Ca2OF2 (Cmmm)

Ca2OF2 was derived from Ba2OCl2 (Cmmm; itself a randomly generated crystal) by replacing Ba by Sr, then replacing Cl by F, then replacing Sr by Ca.

Method
Structure relaxed by r2SCAN in the program VASP. Also run on that structure: the hybrid HSE06@PBE (GPAW). Relaxed separately: PBEsol (Quantum ESPRESSO) and the machine-learned potential SevenNet-l3i5.

Computing times, on virtual CPUs of a shared server
Method | k-points | One run
r2SCAN (VASP) | 7×7×8 | not given
r2SCAN (GPAW) | 7×7×8 | 3.8 min on 8 CPUs
PBEsol (Quantum ESPRESSO) | 7×7×8 | not given
TPSS (Quantum ESPRESSO) | 7×7×8 | not given
HSE06@PBE (GPAW) | 4×4×5 | 4.2 min on 2 CPUs
SevenNet-l3i5 | n/a | under 1 s on 1 CPU
One run is the wall time to compute the 5-atom cell from scratch, at fixed geometry with those k-points, plus any analysis of its bands, orbitals and charges, which differs between methods.

A machine-learned potential finds that this structure, once disturbed, distorts and gains at least 90 meV per atom.

Properties
Band gap (eV): r2SCAN gives 3.43, HSE06@PBE gives 4.78, PBEsol gives 2.94
Formation energy (eV/atom): r2SCAN gives −3.536, PBEsol gives −3.310, SevenNet-l3i5 gives −3.279
Volume per atom (Å³): r2SCAN gives 14.36, PBEsol gives 14.38, SevenNet-l3i5 gives 14.77
Harmonic-mean electron mass (m_e): r2SCAN gives 0.632, PBEsol gives 0.609
Highest TO phonon at Γ (cm⁻¹): PBEsol gives 580, SevenNet-l3i5 gives 556

In r2SCAN the gap is indirect; the valence edge is mainly O p; the conduction edge is mainly Ca d.

Stability
At 0 K, PBEsol finds no imaginary vibration at the zone centre, though SevenNet-l3i5 finds it unstable, with imaginary vibration at the zone centre (down to 75i cm⁻¹).

Structure
{"space_group": "Cmmm (No. 65)", "abc_angstrom": [3.549, 13.359, 3.03], "angles": [90, 90, 90], "sites": [["O", "2b", 0, 0.5, 0], ["F", "4i", 0, 0.175, 0], ["Ca", "4j", 0, 0.3796, 0.5]]}

Ca has 6 F at 2.44 to 3.12 and 2 O at 2.21 Å.